Relaxed surfaces of Os2Mn4Zn2C (P4/mmm)

Miller indices refer to the conventional cell with roughly a = 4.0 Å, c = 7.2 Å. A slab's termination, or an adsorbate's site, needn't be the most stable one. Unless it was free, the lattice is the bulk crystal's, which may come from another functional.

A (001) slab (2 C, 8 Mn, 4 Os and 4 Zn atoms, net moment 26.9 μB), relaxed in r2SCAN with the first 9 atoms held:
18
Lattice="3.9733 0 0 0 3.9733 0 0 0 27.0749" pbc="T T F"
Mn 0 0 10.607
Zn 1.987 1.987 10.714
C 0 0 12.596
Mn 1.987 0 12.596
Mn 0 1.987 12.596
Zn 1.987 1.987 14.479
Mn 0 0 14.585
Os 1.987 0 16.241
Os 0 1.987 16.241
Mn 0 0 7.278
Zn 1.987 1.987 7.284
Os 1.987 0 8.958
Os 0 1.987 8.958
Mn 0 0 17.842
Zn 1.987 1.987 17.99
Mn 1.987 0 19.79
Mn 0 1.987 19.79
C 0 0 19.882

A (100) slab (3 C, 12 Mn, 6 Os and 6 Zn atoms, net moment 40 μB), relaxed in r2SCAN with the first 9 atoms held:
27
Lattice="3.9733 0 0 0 7.2887 0 0 0 24.3132" pbc="T T F"
C 0 0 11.163
Mn 1.987 0 11.163
Mn 0 1.989 11.163
Os 1.987 3.644 11.163
Mn 0 5.3 11.163
Mn 0 0 13.15
Zn 1.987 1.882 13.15
Os 0 3.644 13.15
Zn 1.987 5.406 13.15
Mn 0 2.028 7.035
Mn 0 5.26 7.035
C 0 0 7.05
Mn 1.987 0 7.1
Os 1.987 3.644 7.426
Mn 0 0 9.138
Os 0 3.644 9.131
Zn 1.987 1.815 9.246
Zn 1.987 5.474 9.246
Mn 0 1.969 15.14
Os 1.987 3.644 15.117
Mn 0 5.32 15.14
C 0 0 15.154
Mn 1.987 0 15.153
Os 0 3.644 16.953
Zn 1.987 1.904 17.099
Zn 1.987 5.385 17.099
Mn 0 0 17.214

A (112) slab (10 C, 40 Mn, 20 Os and 20 Zn atoms, net moment 130.4 μB), relaxed in r2SCAN:
90
Lattice="5.6191 0 0 0 18.4064 0 0 0 25.5054" pbc="T T F"
C 0 18.359 7.317
Mn 0 1.512 8.238
Mn 2.81 5.746 8.204
Zn 0 5.803 8.221
Mn 1.348 8.25 8.202
Mn 4.271 8.25 8.202
Mn 0 10.637 8.225
Zn 2.81 10.564 8.235
Mn 2.81 14.921 8.177
Zn 0 15.01 8.249
Mn 1.375 17.447 8.203
Mn 4.244 17.447 8.203
Zn 2.81 1.346 8.287
Os 1.407 3.575 8.481
Os 4.212 3.575 8.481
Os 1.375 12.777 8.485
Os 4.244 12.777 8.485
C 2.81 7.449 9.34
C 2.81 16.612 9.317
Os 1.373 2.02 10.505
Os 4.246 2.02 10.505
Mn 0 4.22 10.477
Mn 1.406 6.647 10.542
Mn 4.213 6.647 10.542
Zn 0 8.956 10.53
Os 1.396 11.201 10.497
Os 4.223 11.201 10.497
Mn 0 13.405 10.502
Mn 1.403 15.845 10.521
Mn 4.216 15.845 10.521
Zn 2.81 4.293 10.587
Mn 2.81 9.051 10.6
Zn 2.81 13.493 10.575
Zn 0 18.159 10.551
Mn 2.81 18.251 10.588
C 0 5.803 11.663
C 0 15.009 11.658
Mn 2.81 2.472 12.61
Mn 2.81 11.678 12.602
Zn 0 2.565 12.732
Zn 0 11.765 12.712
Os 1.405 0.313 12.753
Os 4.214 0.313 12.753
Mn 1.407 4.914 12.753
Mn 4.212 4.914 12.753
Zn 2.81 7.268 12.793
Os 1.405 9.516 12.753
Os 4.214 9.516 12.753
Mn 1.403 14.119 12.752
Mn 4.216 14.119 12.752
Zn 2.81 16.468 12.773
Mn 0 7.355 12.903
Mn 0 16.561 12.895
C 2.81 4.024 13.848
C 2.81 13.23 13.843
Mn 0 0.782 14.917
Zn 0 5.54 14.931
Mn 0 9.982 14.905
Zn 0 14.739 14.919
Zn 2.81 0.873 14.954
Mn 1.406 3.188 14.984
Mn 4.213 3.188 14.984
Mn 2.81 5.627 15.003
Os 1.414 7.832 15.008
Os 4.205 7.832 15.008
Zn 2.81 10.077 14.975
Mn 1.403 12.386 14.964
Mn 4.216 12.386 14.964
Mn 2.81 14.813 15.028
Os 1.436 17.013 15
Os 4.183 17.013 15
C 0 2.421 16.188
C 0 11.584 16.165
Os 1.434 6.256 17.021
Os 4.185 6.256 17.021
Os 1.402 15.458 17.024
Os 4.217 15.458 17.024
Zn 0 17.687 17.219
Mn 1.435 1.586 17.302
Mn 4.185 1.586 17.302
Zn 2.81 4.023 17.256
Mn 0 4.111 17.329
Mn 2.81 8.396 17.28
Zn 0 8.469 17.271
Mn 1.462 10.783 17.303
Mn 4.157 10.783 17.303
Zn 2.81 13.229 17.284
Mn 0 13.287 17.302
Mn 2.81 17.521 17.267
C 2.81 0.674 18.188

A (113) slab (6 C, 24 Mn, 12 Os and 12 Zn atoms, net moment 78.8 μB), relaxed in r2SCAN with the first 21 atoms held:
54
Lattice="5.6191 0 0 2.8095 11.143 0 0 0 24.9014" pbc="T T F"
Mn 1.405 3.705 10.36
Mn 4.214 3.705 10.36
Zn 2.81 5.999 10.865
Mn 5.619 6.069 10.946
C 2.81 2.642 11.279
Os 4.214 8.214 11.279
Os 7.024 8.214 11.279
Mn 2.81 10.359 11.613
Zn 5.619 10.429 11.693
Mn 1.405 1.58 12.198
Mn 4.214 1.58 12.198
Zn 5.619 3.874 12.703
Mn 2.81 3.943 12.784
C 5.619 0.517 13.117
Os 4.214 6.089 13.117
Os 7.024 6.089 13.117
Mn 5.619 8.234 13.45
Zn 2.81 8.304 13.531
Mn 4.214 10.598 14.036
Mn 7.024 10.598 14.036
Zn 2.81 1.749 14.541
Mn 5.619 10.233 7.223
Zn 2.81 10.416 7.295
Os 1.529 1.269 7.748
Os 4.09 1.269 7.748
C 2.81 6.92 7.796
Mn 5.619 3.346 7.875
Zn 2.81 3.528 7.937
Mn 4.192 5.825 8.461
Mn 7.046 5.825 8.461
Zn 5.619 8.054 9.028
Mn 2.81 8.215 9.058
C 5.619 4.748 9.364
Os 4.235 10.285 9.449
Os 7.003 10.285 9.449
Mn 2.81 1.308 9.857
Zn 5.619 1.377 9.908
Mn 5.619 1.859 14.554
Os 1.417 4.008 14.98
Os 4.202 4.008 14.98
C 5.619 9.549 15.014
Mn 2.81 6.122 15.275
Zn 5.619 6.215 15.386
Mn 4.184 8.524 15.923
Mn 7.054 8.524 15.923
Zn 2.81 10.87 16.425
Mn 5.619 10.95 16.538
Os 1.334 1.969 16.658
Os 4.285 1.969 16.658
C 2.81 7.426 16.842
Mn 5.619 4.04 17.283
Zn 2.81 4.075 17.316
Mn 4.238 6.335 17.714
Mn 7 6.335 17.714
